Relaxed structures: P-31m Li2ZrF6(10-10) on P212121 GeF2(101)

2 cells of Li2ZrF6(10-10) on 1 of GeF2(101), with [1-210] along [010]; the film is strained by +3.8% and −1.4% in the plane and −0.1% along its normal. The learned potential PET-MAD placed the film on the substrate, for up to three pairs of terminations. DFT then relaxed up to 6 Å on each side of the interface, with the rest of the substrate held and the rest of the film rigid, and the same atoms of each slab alone.

The interface (100 F, 20 Ge, 20 Li and 10 Zr atoms), relaxed in r2SCAN+rVV10:
150
Lattice="5.0903 0 0 0 9.093 0 0 0 53.76" pbc="T T F"
Ge 0.007 3.523 6.754
F 4.623 0.706 7.012
F 0.475 5.229 7.164
Ge 2.62 6.536 7.636
F 1.383 7.963 7.66
F 1.406 2.871 7.855
F 3.951 3.509 8.349
Ge 0.082 0.146 8.604
F 3.936 7.738 8.566
F 2.955 1.248 9.311
F 2.127 6.017 9.314
Ge 2.575 2.972 9.633
Ge 0.005 5.764 10.745
F 4.619 2.81 10.98
F 0.432 7.471 11.219
Ge 2.527 8.628 11.699
F 1.366 1.017 11.779
F 1.195 5.09 12.061
F 3.74 5.878 12.338
F 3.895 0.846 12.607
Ge 5.051 2.349 12.706
F 3.017 3.438 13.131
F 2.073 8.157 13.442
Ge 2.585 5.166 13.665
Ge 0.04 7.941 14.591
F 4.619 4.95 14.814
F 0.472 0.576 15.125
Ge 2.506 1.665 15.55
F 1.35 3.168 15.649
F 1.195 7.229 15.918
F 3.74 8.017 16.195
F 3.895 2.985 16.464
Ge 5.051 4.488 16.562
F 3.017 5.577 16.988
F 2.073 1.203 17.299
Ge 2.585 7.305 17.521
Ge 0.04 0.987 18.448
F 4.619 7.089 18.671
F 0.472 2.715 18.982
Ge 2.506 3.804 19.407
F 1.35 5.307 19.506
F 1.195 0.275 19.775
F 3.758 1.066 20.054
F 3.907 5.145 20.347
Ge 5.074 6.609 20.406
F 3.018 7.767 20.865
F 2.067 3.345 21.118
Ge 2.563 0.384 21.357
Ge 4.956 3.168 22.402
F 4.598 0.142 22.785
F 0.41 4.789 22.997
Ge 2.692 6.072 23.453
F 1.103 2.273 23.602
F 1.596 7.689 23.572
F 3.655 3.185 24.005
F 4.159 7.145 24.259
Ge 0.094 8.729 24.446
Ge 2.169 2.878 25.203
F 2.292 5.711 25.171
F 2.749 1.155 25.391
F 3.806 3.817 26.996
F 0.593 1.661 27.067
Li 2.15 5.254 27.06
F 0.543 6.287 27.081
F 3.749 8.356 27.079
Li 2.258 0.455 27.154
F 3.106 1.584 28.446
Zr 4.748 2.788 28.448
F 1.277 4.006 28.39
F 3.086 6.114 28.474
Zr 4.718 7.332 28.493
F 1.269 8.535 28.47
Li 2.182 0.519 29.91
F 0.488 1.628 29.885
F 3.896 3.948 29.871
Li 2.181 5.05 29.886
F 0.476 6.149 29.908
F 3.875 8.518 29.912
Li 4.725 0.521 31.31
F 3.024 1.622 31.318
F 1.344 3.949 31.307
Li 4.725 5.055 31.309
F 3.019 6.16 31.318
F 1.337 8.506 31.32
F 0.519 1.612 32.734
Zr 2.179 2.787 32.735
F 3.84 3.963 32.735
F 0.519 6.158 32.734
Zr 2.179 7.333 32.735
F 3.84 8.51 32.735
Li 4.724 0.513 34.145
Li 4.724 5.06 34.145
F 3.013 1.619 34.156
F 1.345 3.957 34.155
F 3.013 6.165 34.156
F 1.345 8.503 34.155
Li 2.179 0.514 35.567
F 0.466 1.622 35.553
F 3.89 3.958 35.561
Li 2.179 5.061 35.567
F 0.466 6.169 35.553
F 3.89 8.505 35.561
F 3.064 1.612 36.979
Zr 4.724 2.787 36.979
F 1.294 3.963 36.979
F 3.064 6.158 36.979
Zr 4.724 7.333 36.979
F 1.294 8.51 36.979
Li 2.179 0.513 38.39
F 0.468 1.619 38.4
F 3.89 3.957 38.4
Li 2.179 5.06 38.39
F 0.468 6.165 38.4
F 3.89 8.503 38.4
Li 4.724 0.514 39.812
F 3.011 1.622 39.798
F 1.345 3.958 39.806
Li 4.724 5.061 39.812
F 3.011 6.169 39.798
F 1.345 8.505 39.806
F 0.519 1.612 41.223
Zr 2.179 2.787 41.224
F 3.84 3.963 41.224
F 0.519 6.158 41.223
Zr 2.179 7.333 41.224
F 3.84 8.51 41.224
F 3.019 1.612 42.64
F 1.338 3.961 42.641
F 3.019 6.158 42.64
F 1.338 8.507 42.641
Li 4.726 0.511 42.652
Li 4.726 5.057 42.652
Li 2.179 0.516 44.02
Li 2.179 5.062 44.02
F 0.466 1.626 44.079
F 3.891 3.949 44.082
F 0.466 6.172 44.079
F 3.891 8.496 44.082
F 3.092 1.577 45.49
Zr 4.723 2.787 45.524
F 1.263 3.997 45.492
F 3.092 6.123 45.49
Zr 4.723 7.333 45.524
F 1.263 8.543 45.492
Li 2.177 0.515 46.719
Li 2.177 5.061 46.719
F 0.636 1.716 46.897
F 3.719 3.86 46.894
F 0.636 6.262 46.897
F 3.719 8.407 46.894

The strained slab of P-31m Li2ZrF6(10-10) alone (60 F, 20 Li and 10 Zr atoms), relaxed in r2SCAN+rVV10:
90
Lattice="5.0903 0 0 0 9.093 0 0 0 33.6" pbc="T T F"
F 0.625 1.715 6.889
F 3.722 3.862 6.889
F 0.625 6.261 6.889
F 3.722 8.409 6.889
Li 2.173 0.515 7.057
Li 2.173 5.062 7.057
F 3.089 1.575 8.293
Zr 4.719 2.788 8.259
F 1.257 4.002 8.293
F 3.089 6.121 8.293
Zr 4.719 7.335 8.259
F 1.257 8.549 8.293
F 0.461 1.627 9.704
F 3.886 3.948 9.704
F 0.461 6.174 9.704
F 3.886 8.495 9.704
Li 2.174 0.514 9.755
Li 2.174 5.061 9.755
Li 4.719 0.514 11.123
F 3.013 1.613 11.141
F 1.335 3.962 11.142
Li 4.719 5.06 11.123
F 3.013 6.159 11.141
F 1.335 8.509 11.142
F 0.514 1.612 12.555
Zr 2.174 2.787 12.556
F 3.834 3.964 12.556
F 0.514 6.159 12.555
Zr 2.174 7.333 12.556
F 3.834 8.51 12.556
Li 4.719 0.513 13.966
F 3.007 1.619 13.977
F 1.34 3.957 13.976
Li 4.719 5.06 13.966
F 3.007 6.165 13.977
F 1.34 8.503 13.976
Li 2.174 0.514 15.388
F 0.461 1.622 15.374
F 3.885 3.958 15.382
Li 2.174 5.061 15.388
F 0.461 6.169 15.374
F 3.885 8.505 15.382
F 3.059 1.612 16.799
Zr 4.719 2.787 16.8
F 1.289 3.964 16.8
F 3.059 6.159 16.799
Zr 4.719 7.333 16.8
F 1.289 8.51 16.8
Li 2.174 0.513 18.211
F 0.462 1.619 18.221
F 3.885 3.957 18.221
Li 2.174 5.06 18.211
F 0.462 6.165 18.221
F 3.885 8.503 18.221
Li 4.719 0.514 19.633
F 3.006 1.622 19.619
F 1.34 3.958 19.627
Li 4.719 5.061 19.633
F 3.006 6.169 19.619
F 1.34 8.505 19.627
F 0.514 1.612 21.044
Zr 2.174 2.787 21.045
F 3.834 3.964 21.045
F 0.514 6.159 21.044
Zr 2.174 7.333 21.045
F 3.834 8.51 21.045
Li 4.72 0.511 22.474
F 3.014 1.612 22.461
F 1.332 3.961 22.462
Li 4.72 5.057 22.474
F 3.014 6.158 22.461
F 1.332 8.507 22.462
Li 2.173 0.516 23.841
Li 2.173 5.062 23.841
F 0.461 1.626 23.901
F 3.886 3.949 23.903
F 0.461 6.172 23.901
F 3.886 8.496 23.903
F 3.086 1.577 25.311
Zr 4.718 2.787 25.345
F 1.258 3.997 25.313
F 3.086 6.123 25.311
Zr 4.718 7.333 25.345
F 1.258 8.543 25.313
Li 2.172 0.515 26.54
Li 2.172 5.061 26.54
F 0.631 1.716 26.718
F 3.713 3.86 26.715
F 0.631 6.262 26.718
F 3.713 8.407 26.715
